Relaxed structures: ZrPt4Au4

In ZrPt4Au4, a fraction x of the Au atoms was replaced by Hg. Every composition used one cell of 9 atoms with 4 of these sites, and the atoms and the lattice relaxed.

ZrPt4HgAu3 (Fmm2), relaxed in PBEsol (VASP):
{"group": "Fmm2", "cell": {"a": 4.174, "b": 11.886, "c": 12.065}, "sites": [["Au", "4a", 0, 0, 0.335], ["Au", "8c", 0, 0.1659, 0.4999], ["Hg", "4a", 0, 0, 0.6722], ["Pt", "8c", 0, 0.1658, 0.1637], ["Pt", "8c", 0, 0.1683, 0.8353], ["Zr", "4a", 0, 0, 0.995]]}

ZrPt4Hg2Au2 (Imm2), relaxed in PBEsol (VASP):
{"group": "Imm2", "cell": {"a": 4.241, "b": 8.488, "c": 8.5}, "sites": [["Au", "4d", 0, 0.3354, 0.3358], ["Hg", "4d", 0, 0.3276, 0.672], ["Pt", "2a", 0, 0, 0.3267], ["Pt", "2a", 0, 0, 0.6636], ["Pt", "4d", 0, 0.3321, 0.002], ["Zr", "2a", 0, 0, 0.9903]]}

ZrPt4Hg3Au (Fmm2), relaxed in PBEsol (VASP):
{"group": "Fmm2", "cell": {"a": 4.316, "b": 12.43, "c": 11.698}, "sites": [["Au", "4a", 0, 0, 0.3383], ["Hg", "4a", 0, 0, 0.6752], ["Hg", "8c", 0, 0.17, 0.5008], ["Pt", "8c", 0, 0.1585, 0.1652], ["Pt", "8c", 0, 0.1693, 0.8299], ["Zr", "4a", 0, 0, 0.9948]]}

ZrPt4Hg4 (I4/mmm), unstable to distortion according to a learned potential, relaxed in PBEsol (VASP):
{"group": "I4/mmm", "cell": {"a": 8.584, "c": 4.345}, "sites": [["Hg", "8h", 0.1702, 0.1702, 0.5], ["Pt", "8i", 0, 0.3322, 0], ["Zr", "2a", 0, 0, 0]]}
